Relaxed crystal structures

AgBiF4 (P4/mmm), relaxed in r2SCAN:
{"group": "P4/mmm", "cell": {"a": 3.957, "c": 5.816}, "sites": [["Ag", "1a", 0, 0, 0], ["Bi", "1d", 0.5, 0.5, 0.5], ["F", "4i", 0, 0.5, 0.2734]]}

PbHgF4 (R-3m), relaxed in r2SCAN:
{"group": "R-3m", "cell": {"a": 4.076, "c": 19.61}, "sites": [["Hg", "3a", 0, 0, 0], ["Pb", "3b", 0, 0, 0.5], ["F", "6c", 0, 0, 0.1201], ["F", "6c", 0, 0, 0.3712]]}

AgBiF4 (R-3m), relaxed in r2SCAN:
{"group": "R-3m", "cell": {"a": 4.094, "c": 19.289}, "sites": [["Bi", "3a", 0, 0, 0], ["Ag", "3b", 0, 0, 0.5], ["F", "6c", 0, 0, 0.1161], ["F", "6c", 0, 0, 0.36]]}

RbBiF4 (R-3m), relaxed in r2SCAN:
{"group": "R-3m", "cell": {"a": 4.166, "c": 21.899}, "sites": [["Bi", "3a", 0, 0, 0], ["Rb", "3b", 0, 0, 0.5], ["F", "6c", 0, 0, 0.1019], ["F", "6c", 0, 0, 0.3546]]}

PbCdF4 (R-3m), relaxed in r2SCAN:
{"group": "R-3m", "cell": {"a": 4.014, "c": 19.437}, "sites": [["Cd", "3a", 0, 0, 0], ["Pb", "3b", 0, 0, 0.5], ["F", "6c", 0, 0, 0.1173], ["F", "6c", 0, 0, 0.3689]]}

PbSnF4 (R-3m), relaxed in r2SCAN:
{"group": "R-3m", "cell": {"a": 4.155, "c": 20.317}, "sites": [["Sn", "3a", 0, 0, 0], ["Pb", "3b", 0, 0, 0.5], ["F", "6c", 0, 0, 0.1235], ["F", "6c", 0, 0, 0.3735]]}

PbHgF4 (P4/mmm), relaxed in r2SCAN:
{"group": "P4/mmm", "cell": {"a": 4.028, "c": 5.777}, "sites": [["Hg", "1a", 0, 0, 0], ["Pb", "1d", 0.5, 0.5, 0.5], ["F", "4i", 0, 0.5, 0.2363]]}
